Relaxed point defects in ScVO4 (I41/a)

Each is one defect in a periodic cell, named by the atoms that it adds and removes. Nearby atoms may have rearranged, and its site needn't be the most stable one. Unless it was free, the lattice is the bulk crystal's, which may come from another functional.

V in place of one O atom (O63Sc16V17, charge +4, atomic moments summing to 0.9 μB), loosely relaxed in r2SCAN:
96
Lattice="-9.7023 0 0 0 -9.7023 0 -4.8512 -4.8512 10.6206" pbc="T T T"
O -6.116 -6.893 0.429
O -1.262 -6.89 0.382
O -8.556 -5.292 0.446
O -3.676 -5.261 0.412
O -1.129 -2.037 0.414
O -3.714 -0.395 0.355
O -5.962 -1.998 0.476
O -8.677 -0.389 0.482
Sc -9.822 -8.473 1.146
Sc -4.941 -8.545 1.219
V -2.457 -1.273 1.214
V -7.323 -1.208 1.248
V -2.5 -6.109 1.306
Sc -9.637 -3.642 1.288
Sc -4.872 -3.641 1.284
V -7.332 -6.108 1.369
O -1.666 -9.718 2.088
O -3.266 -7.432 2.094
O -8.175 -7.414 2.195
O -6.446 -4.847 2.198
O -3.182 -2.537 2.165
O -8.056 -2.442 2.16
O -6.732 -9.682 2.306
O -1.451 -5.052 2.3
O -4.209 -9.753 2.99
O -5.591 -7.325 3.041
O -3.98 -4.886 2.995
O -8.805 -4.692 3.048
O -10.518 -2.625 3.14
O -5.578 -2.542 3.124
O -10.604 -7.559 3.218
V -9.919 -5.876 3.706
Sc -2.68 -8.623 3.768
Sc -7.2 -3.669 3.9
Sc -2.547 -3.698 3.917
V -4.838 -10.997 4.024
Sc -6.97 -8.424 4.009
V -4.806 -6.065 3.963
V -9.974 -11.492 4.493
O -10.661 -9.879 4.499
O -8.316 -11.603 4.709
O -8.511 -6.855 4.665
O -3.444 -11.676 4.833
V -9.717 -8.225 4.79
O -3.527 -6.877 4.8
O -6.049 -5.248 4.841
O -6.034 -10.088 4.916
O -10.939 -5.2 4.86
O -3.508 -9.3 5.717
O -6.028 -7.631 5.729
O -8.383 -4.406 5.722
O -3.559 -4.425 5.712
O -6.064 -2.789 5.711
O -8.386 -9.174 5.79
O -10.768 -2.705 5.772
O -10.889 -7.673 5.994
Sc -7.214 -10.82 6.626
V -4.774 -8.492 6.609
Sc -7.201 -6.049 6.641
V -4.854 -3.644 6.597
Sc -12.138 -6.042 6.66
Sc -12.222 -10.949 6.797
V -9.448 -3.757 6.861
V -9.579 -8.519 7.111
O -4.109 -12.097 7.529
O -8.862 -11.967 7.488
O -10.571 -9.941 7.505
O -5.649 -9.675 7.526
O -4.002 -7.247 7.507
O -10.541 -4.917 7.528
O -5.66 -4.871 7.493
O -8.802 -7.017 7.581
O -8.198 -4.662 8.244
O -8.198 -9.567 8.347
O -11.349 -12.176 8.413
O -6.529 -11.96 8.413
O -12.962 -9.77 8.43
O -11.206 -7.345 8.414
O -6.445 -7.153 8.418
O -12.934 -4.948 8.408
V -12.196 -13.371 9.315
V -7.317 -13.226 9.267
Sc -9.776 -10.917 9.278
Sc -4.878 -10.88 9.296
V -12.113 -8.519 9.306
V -7.244 -8.414 9.295
Sc -4.851 -6.054 9.297
Sc -9.707 -6.048 9.323
O -6.101 -14.142 10.078
O -13.493 -12.554 10.118
O -8.64 -12.523 10.138
O -10.978 -14.203 10.246
O -10.858 -9.302 10.187
O -6.04 -9.283 10.177
O -13.327 -7.653 10.181
O -8.495 -7.653 10.207

V in place of one O atom (O63Sc16V17, charge +6, atomic moments summing to 0.9 μB), loosely relaxed in r2SCAN:
96
Lattice="-9.7023 0 0 0 -9.7023 0 -4.8512 -4.8512 10.6206" pbc="T T T"
O -6.092 -6.924 0.414
O -1.24 -6.903 0.368
O -3.682 -5.27 0.41
O -8.56 -5.241 0.426
O -1.126 -2.032 0.387
O -3.7 -0.405 0.366
O -5.959 -2.008 0.467
O -8.656 -0.382 0.454
Sc -9.797 -8.483 1.137
Sc -4.928 -8.558 1.219
Sc -9.641 -3.596 1.241
V -2.444 -1.272 1.221
V -7.311 -1.205 1.237
V -7.305 -6.075 1.307
V -2.497 -6.132 1.274
Sc -4.865 -3.64 1.28
O -1.654 -9.728 2.102
O -3.216 -7.449 2.099
O -3.161 -2.562 2.146
O -8.175 -7.31 2.192
O -6.48 -4.833 2.202
O -8.055 -2.425 2.158
O -6.738 -9.641 2.271
O -1.425 -5.128 2.309
O -4.234 -9.775 2.998
O -5.547 -7.306 3.034
O -3.985 -4.889 2.992
O -8.833 -4.648 3.099
O -10.515 -2.636 3.128
O -5.569 -2.512 3.117
O -10.518 -7.639 3.298
V -9.87 -5.842 3.663
Sc -2.726 -8.646 3.76
Sc -6.963 -8.376 3.93
Sc -2.558 -3.69 3.898
Sc -7.163 -3.608 3.917
V -4.79 -6.054 3.983
V -4.874 -10.98 4.069
V -9.992 -11.505 4.487
O -10.72 -9.881 4.531
O -8.621 -6.902 4.641
O -8.339 -11.585 4.71
O -3.46 -11.69 4.84
O -3.503 -6.877 4.807
O -10.884 -5.236 4.842
O -6.044 -5.22 4.847
O -6.116 -10.054 4.902
V -9.782 -8.291 4.891
O -3.571 -9.317 5.704
O -6.064 -7.614 5.713
O -8.368 -4.399 5.721
O -3.54 -4.43 5.696
O -6.065 -2.744 5.689
O -8.534 -9.154 5.798
O -10.769 -2.734 5.752
O -10.9 -7.71 6.003
Sc -7.216 -10.831 6.641
V -4.807 -8.474 6.602
V -4.845 -3.627 6.561
Sc -12.176 -6.002 6.659
Sc -7.16 -5.997 6.652
Sc -12.247 -10.981 6.773
V -9.44 -3.771 6.868
V -9.632 -8.504 7.398
O -4.126 -12.103 7.523
O -8.873 -11.97 7.492
O -10.589 -9.982 7.468
O -5.678 -9.647 7.539
O -3.98 -7.257 7.502
O -8.775 -6.992 7.499
O -10.528 -4.954 7.51
O -5.636 -4.827 7.495
O -8.189 -4.657 8.249
O -11.357 -12.208 8.395
O -6.537 -11.94 8.404
O -12.956 -9.786 8.427
O -8.241 -9.543 8.366
O -11.079 -7.461 8.432
O -6.438 -7.134 8.411
O -12.913 -4.957 8.404
V -12.189 -13.381 9.327
V -7.295 -13.222 9.266
Sc -9.778 -10.984 9.3
Sc -4.884 -10.886 9.302
V -12.126 -8.568 9.333
V -7.217 -8.391 9.302
Sc -9.695 -6.013 9.34
Sc -4.835 -6.039 9.289
O -6.085 -14.138 10.076
O -13.475 -12.537 10.126
O -10.95 -14.211 10.238
O -8.61 -12.532 10.158
O -10.879 -9.361 10.212
O -6.047 -9.283 10.197
O -8.5 -7.654 10.177
O -13.311 -7.635 10.169
